Relaxed structures: Fm-3m LiI(100) on I4/mcm SrS2(112)

6 cells of LiI(100) on 2 of SrS2(112), with [001] along [11-1]; the film is strained by −3.5% and −3.6% in the plane and +2.8% along its normal. The learned potential PET-MAD placed the film on the substrate, for up to three pairs of terminations. DFT then relaxed up to 6 Å on each side of the interface, with the rest of the substrate held and the rest of the film rigid, and the same atoms of each slab alone.

The interface (42 I, 42 Li, 56 S and 28 Sr atoms), relaxed in r2SCAN+rVV10:
168
Lattice="5.7617 0 0 0 17.2615 0 0 0 53.76" pbc="T T F"
S 4.644 6.473 6.815
S 4.644 15.104 6.815
S 3.701 1.102 7.538
S 3.706 3.219 7.538
S 3.701 9.733 7.538
S 3.706 11.85 7.538
Sr 0.785 4.351 7.632
Sr 0.781 8.599 7.633
Sr 0.785 12.982 7.632
Sr 0.781 17.229 7.633
S 3.04 6.478 8.179
S 3.04 15.109 8.179
S 1.259 2.158 9.711
S 1.259 10.789 9.711
Sr 3.385 0.006 10.395
Sr 3.382 4.313 10.394
S 0.512 5.419 10.418
S 0.517 7.526 10.417
Sr 3.385 8.637 10.395
Sr 3.382 12.944 10.394
S 0.512 14.05 10.418
S 0.517 16.156 10.417
S 5.45 2.159 11.124
S 5.45 10.79 11.124
S 3.808 6.473 12.572
S 3.808 15.104 12.572
Sr 0.14 0 13.268
S 3.021 1.106 13.268
S 3.021 3.209 13.268
Sr 0.14 4.315 13.268
Sr 0.14 8.631 13.268
S 3.021 9.737 13.268
S 3.021 11.84 13.268
Sr 0.14 12.946 13.268
S 2.234 6.473 13.965
S 2.234 15.104 13.965
S 0.576 2.158 15.431
S 0.576 10.788 15.431
Sr 2.67 0 16.128
Sr 2.67 4.315 16.128
S 5.551 5.422 16.128
S 5.551 7.524 16.128
Sr 2.67 8.631 16.128
Sr 2.67 12.946 16.128
S 5.551 14.053 16.128
S 5.551 16.155 16.128
S 4.763 2.158 16.824
S 4.763 10.788 16.824
S 3.106 6.473 18.29
S 3.106 15.104 18.29
Sr 5.199 0 18.987
S 2.319 1.106 18.987
S 2.319 3.209 18.987
Sr 5.199 4.315 18.987
Sr 5.199 8.631 18.987
S 2.319 9.737 18.987
S 2.319 11.84 18.987
Sr 5.199 12.946 18.987
S 1.531 6.473 19.683
S 1.531 15.104 19.683
S 5.633 10.779 21.144
S 5.645 2.154 21.16
Sr 1.971 4.304 21.838
S 4.841 7.519 21.794
Sr 1.949 8.627 21.837
Sr 1.963 12.953 21.85
S 4.846 14.058 21.836
Sr 1.98 0.005 21.853
S 4.838 5.411 21.853
S 4.859 16.169 21.851
S 4.048 10.813 22.539
S 4.088 2.171 22.588
S 2.381 6.45 23.971
S 2.416 15.111 23.995
Sr 4.482 8.61 24.558
Sr 4.536 0.001 24.707
S 1.593 1.109 24.692
S 1.612 3.227 24.666
Sr 4.548 4.348 24.716
S 1.54 9.721 24.708
S 1.628 11.834 24.684
Sr 4.557 12.955 24.651
S 0.762 6.594 25.319
S 0.764 15.07 25.307
Li 1.424 8.447 26.911
Li 1.562 2.281 26.971
I 4.433 2.152 27.351
Li 1.391 14.182 27.481
I 4.22 8.034 27.835
I 4.229 13.888 27.904
I 1.358 10.99 28.443
I 1.529 4.858 28.544
I 1.49 16.838 28.64
Li 4.407 5.319 28.849
Li 4.239 10.898 28.799
Li 4.37 16.681 28.861
Li 1.485 5.096 31.322
Li 1.418 10.881 31.285
Li 1.468 16.673 31.479
I 4.359 5.139 31.623
I 1.451 8.008 31.602
I 4.307 10.897 31.592
I 1.445 13.777 31.632
I 4.346 16.658 31.651
I 1.461 2.261 31.775
Li 4.34 2.273 31.946
Li 4.332 8.02 31.9
Li 4.326 13.772 31.889
Li 1.456 2.266 34.753
I 4.336 2.266 34.753
I 1.456 5.143 34.753
Li 4.336 5.143 34.753
Li 1.456 8.02 34.753
I 4.336 8.02 34.753
I 1.456 10.896 34.753
Li 4.336 10.896 34.753
Li 1.456 13.773 34.753
I 4.336 13.773 34.753
I 1.456 16.65 34.753
Li 4.336 16.65 34.753
I 1.456 2.266 37.821
Li 4.336 2.266 37.821
Li 1.456 5.143 37.821
I 4.336 5.143 37.821
I 1.456 8.02 37.821
Li 4.336 8.02 37.821
Li 1.456 10.896 37.821
I 4.336 10.896 37.821
I 1.456 13.773 37.821
Li 4.336 13.773 37.821
Li 1.456 16.65 37.821
I 4.336 16.65 37.821
Li 1.456 2.266 40.889
I 4.336 2.266 40.889
I 1.456 5.143 40.889
Li 4.336 5.143 40.889
Li 1.456 8.02 40.889
I 4.336 8.02 40.889
I 1.456 10.896 40.889
Li 4.336 10.896 40.889
Li 1.456 13.773 40.889
I 4.336 13.773 40.889
I 1.456 16.65 40.889
Li 4.336 16.65 40.889
I 1.46 2.267 43.878
I 4.341 5.144 43.878
I 1.46 8.02 43.878
I 4.341 10.897 43.878
I 1.46 13.774 43.878
I 4.341 16.651 43.878
Li 4.339 2.269 44.095
Li 1.458 5.146 44.095
Li 4.339 8.023 44.095
Li 1.458 10.899 44.095
Li 4.339 13.776 44.095
Li 1.458 16.653 44.095
Li 1.456 2.268 46.694
Li 4.337 5.144 46.694
Li 1.456 8.021 46.694
Li 4.337 10.898 46.694
Li 1.456 13.775 46.694
Li 4.337 16.652 46.694
I 4.339 2.266 47.024
I 1.458 5.143 47.024
I 4.339 8.019 47.024
I 1.458 10.896 47.024
I 4.339 13.773 47.024
I 1.458 16.65 47.024

The strained slab of Fm-3m LiI(100) alone (42 I and 42 Li atoms), relaxed in r2SCAN+rVV10:
84
Lattice="5.7617 0 0 0 17.2615 0 0 0 32" pbc="T T F"
I 4.344 2.268 6.801
I 1.462 5.145 6.788
I 4.339 8.019 6.793
I 1.461 10.899 6.785
I 4.34 13.777 6.801
I 1.466 16.654 6.789
Li 1.461 2.273 7.132
Li 4.34 5.144 7.131
Li 1.456 8.026 7.133
Li 4.339 10.9 7.128
Li 1.457 13.781 7.133
Li 4.344 16.661 7.13
Li 1.46 5.15 9.717
Li 4.341 8.027 9.741
Li 1.46 10.904 9.715
Li 4.342 13.779 9.743
Li 1.462 16.655 9.715
Li 4.34 2.271 9.768
I 1.459 2.269 9.948
I 4.342 5.148 9.946
I 1.461 8.024 9.949
I 4.342 10.9 9.944
I 1.461 13.776 9.947
I 4.344 16.652 9.947
Li 1.458 2.268 12.945
I 4.339 2.268 12.945
I 1.458 5.145 12.945
Li 4.339 5.145 12.945
Li 1.458 8.022 12.945
I 4.339 8.022 12.945
I 1.458 10.899 12.945
Li 4.339 10.899 12.945
Li 1.458 13.776 12.945
I 4.339 13.776 12.945
I 1.458 16.653 12.945
Li 4.339 16.653 12.945
I 1.458 2.268 16.012
Li 4.339 2.268 16.012
Li 1.458 5.145 16.012
I 4.339 5.145 16.012
I 1.458 8.022 16.012
Li 4.339 8.022 16.012
Li 1.458 10.899 16.012
I 4.339 10.899 16.012
I 1.458 13.776 16.012
Li 4.339 13.776 16.012
Li 1.458 16.653 16.012
I 4.339 16.653 16.012
Li 1.458 2.268 19.08
I 4.339 2.268 19.08
I 1.458 5.145 19.08
Li 4.339 5.145 19.08
Li 1.458 8.022 19.08
I 4.339 8.022 19.08
I 1.458 10.899 19.08
Li 4.339 10.899 19.08
Li 1.458 13.776 19.08
I 4.339 13.776 19.08
I 1.458 16.653 19.08
Li 4.339 16.653 19.08
I 1.462 2.269 22.07
I 4.343 5.146 22.07
I 1.462 8.023 22.07
I 4.343 10.9 22.07
I 1.462 13.777 22.07
I 4.343 16.654 22.07
Li 4.341 2.271 22.286
Li 1.46 5.148 22.286
Li 4.341 8.025 22.286
Li 1.46 10.902 22.286
Li 4.341 13.779 22.286
Li 1.46 16.656 22.286
Li 1.458 2.27 24.885
Li 4.339 5.147 24.885
Li 1.458 8.024 24.885
Li 4.339 10.901 24.885
Li 1.458 13.778 24.885
Li 4.339 16.654 24.885
I 4.341 2.268 25.215
I 1.46 5.145 25.215
I 4.341 8.022 25.215
I 1.46 10.899 25.215
I 4.341 13.776 25.215
I 1.46 16.652 25.215
